Relaxed surfaces of CoN5Ga4 (P3m1)

Miller indices refer to the conventional cell with roughly a = 3.2 Å, c = 50.8 Å. A slab's termination, or an adsorbate's site, needn't be the most stable one. Unless it was free, the lattice is the bulk crystal's, which may come from another functional.

A (0001) slab (4 Co, 16 Ga and 20 N atoms), relaxed in PBEsol with the first 32 atoms held:
40
Lattice="3.1514 0 0 -1.5757 2.7292 0 0 0 63.0008" pbc="T T F"
N 0 1.819 11.571
Ga 1.576 0.91 12.193
N 1.576 0.91 14.154
Ga 0 0 14.807
N 0 0 16.759
Ga 1.576 0.91 17.412
N 1.576 0.91 19.363
Ga 0 0 20.016
N 0 0 21.967
Ga 1.576 0.91 22.621
N 1.576 0.91 24.572
Ga 0 0 25.225
N 0 0 27.177
Ga 1.576 0.91 27.83
N 1.576 0.91 29.781
Ga 0 0 30.434
N 0 0 32.386
Ga 1.576 0.91 33.039
N 1.576 0.91 34.99
Ga 0 0 35.643
N 0 0 37.595
Ga 1.576 0.91 38.248
N 1.576 0.91 40.199
Ga 0 0 40.852
N 0 0 42.804
Ga 1.576 0.91 43.457
N 1.576 0.91 45.408
Ga 0 0 46.061
N 0 0 48.012
Ga 1.576 0.91 48.666
N 1.576 0.91 50.616
Ga 0 0 51.272
N 1.576 0.91 7.119
Co 0 0 7.562
N 0 0 9.359
Co 0 1.819 9.674
N 0 0 53.229
Co 0 1.819 53.846
Co 1.576 0.91 55.574
N 0 1.819 55.672

A (0001) slab (4 Co, 16 Ga and 20 N atoms), relaxed in PBEsol with the first 32 atoms held:
40
Lattice="3.1514 0 0 -1.5757 2.7292 0 0 0 63.0196" pbc="T T F"
N 1.576 0.91 11.82
Ga 0 0 12.472
N 0 0 14.425
Ga 1.576 0.91 15.077
N 1.576 0.91 17.029
Ga 0 0 17.682
N 0 0 19.633
Ga 1.576 0.91 20.286
N 1.576 0.91 22.238
Ga 0 0 22.891
N 0 0 24.842
Ga 1.576 0.91 25.495
N 1.576 0.91 27.447
Ga 0 0 28.1
N 0 0 30.051
Ga 1.576 0.91 30.705
N 1.576 0.91 32.656
Ga 0 0 33.309
N 0 0 35.26
Ga 1.576 0.91 35.914
N 1.576 0.91 37.865
Ga 0 0 38.518
N 0 0 40.469
Ga 1.576 0.91 41.123
N 1.576 0.91 43.074
Ga 0 0 43.727
N 0 0 45.678
Ga 1.576 0.91 46.332
N 1.576 0.91 48.282
Ga 0 0 48.937
N 0 0 50.9
Co 0 1.819 51.481
N 0 0 6.961
Co 0 1.819 7.355
N 0 1.819 9.241
Ga 1.576 0.91 9.858
N 0 1.819 53.241
Co 1.576 0.91 53.801
Co 0 0 55.574
N 1.576 0.91 55.661

A (0001) slab (12 Co, 48 Ga and 60 N atoms), relaxed in PBEsol with the first 96 atoms held:
120
Lattice="5.4584 0 0 2.7292 4.7271 0 0 0 63.0008" pbc="T T F"
N 1.819 0 11.571
N 4.549 1.576 11.571
N 1.819 3.151 11.571
Ga 3.639 0 12.193
Ga 0.91 1.576 12.193
Ga 3.639 3.151 12.193
N 3.639 0 14.154
N 0.91 1.576 14.154
N 3.639 3.151 14.154
Ga 0 0 14.807
Ga 2.729 1.576 14.807
Ga 5.458 3.151 14.807
N 0 0 16.759
N 2.729 1.576 16.759
N 5.458 3.151 16.759
Ga 3.639 0 17.412
Ga 0.91 1.576 17.412
Ga 3.639 3.151 17.412
N 3.639 0 19.363
N 0.91 1.576 19.363
N 3.639 3.151 19.363
Ga 0 0 20.016
Ga 2.729 1.576 20.016
Ga 5.458 3.151 20.016
N 0 0 21.967
N 2.729 1.576 21.967
N 5.458 3.151 21.967
Ga 3.639 0 22.621
Ga 0.91 1.576 22.621
Ga 3.639 3.151 22.621
N 3.639 0 24.572
N 0.91 1.576 24.572
N 3.639 3.151 24.572
Ga 0 0 25.225
Ga 2.729 1.576 25.225
Ga 5.458 3.151 25.225
N 0 0 27.177
N 2.729 1.576 27.177
N 5.458 3.151 27.177
Ga 3.639 0 27.83
Ga 0.91 1.576 27.83
Ga 3.639 3.151 27.83
N 3.639 0 29.781
N 0.91 1.576 29.781
N 3.639 3.151 29.781
Ga 0 0 30.434
Ga 2.729 1.576 30.434
Ga 5.458 3.151 30.434
N 0 0 32.386
N 2.729 1.576 32.386
N 5.458 3.151 32.386
Ga 3.639 0 33.039
Ga 0.91 1.576 33.039
Ga 3.639 3.151 33.039
N 3.639 0 34.99
N 0.91 1.576 34.99
N 3.639 3.151 34.99
Ga 0 0 35.643
Ga 2.729 1.576 35.643
Ga 5.458 3.151 35.643
N 0 0 37.595
N 2.729 1.576 37.595
N 5.458 3.151 37.595
Ga 3.639 0 38.248
Ga 0.91 1.576 38.248
Ga 3.639 3.151 38.248
N 3.639 0 40.199
N 0.91 1.576 40.199
N 3.639 3.151 40.199
Ga 0 0 40.852
Ga 2.729 1.576 40.852
Ga 5.458 3.151 40.852
N 0 0 42.804
N 2.729 1.576 42.804
N 5.458 3.151 42.804
Ga 3.639 0 43.457
Ga 0.91 1.576 43.457
Ga 3.639 3.151 43.457
N 3.639 0 45.408
N 0.91 1.576 45.408
N 3.639 3.151 45.408
Ga 0 0 46.061
Ga 2.729 1.576 46.061
Ga 5.458 3.151 46.061
N 0 0 48.012
N 2.729 1.576 48.012
N 5.458 3.151 48.012
Ga 3.639 0 48.666
Ga 0.91 1.576 48.666
Ga 3.639 3.151 48.666
N 3.639 0 50.616
N 0.91 1.576 50.616
N 3.639 3.151 50.616
Ga 0 0 51.272
Ga 2.729 1.576 51.272
Ga 5.458 3.151 51.272
N 3.639 0.001 7.116
N 0.91 1.575 7.116
N 3.641 3.151 7.129
Co 5.457 0.002 7.565
Co 2.728 1.574 7.565
Co 5.464 3.151 7.564
N 5.445 0.024 9.362
N 2.716 1.552 9.362
N 5.486 3.151 9.361
Co 4.538 1.595 9.673
Co 1.842 3.151 9.673
Co 4.538 4.708 9.673
N 0.001 0 53.213
N 2.73 1.576 53.213
N 5.459 3.151 53.262
Co 1.786 0.059 53.852
Co 4.516 1.517 53.852
Co 1.889 3.151 53.852
Co 6.273 1.742 55.591
Co 3.832 3.151 55.591
Co 6.273 4.561 55.591
N 1.733 0.152 55.661
N 4.462 1.424 55.661
N 1.996 3.151 55.661
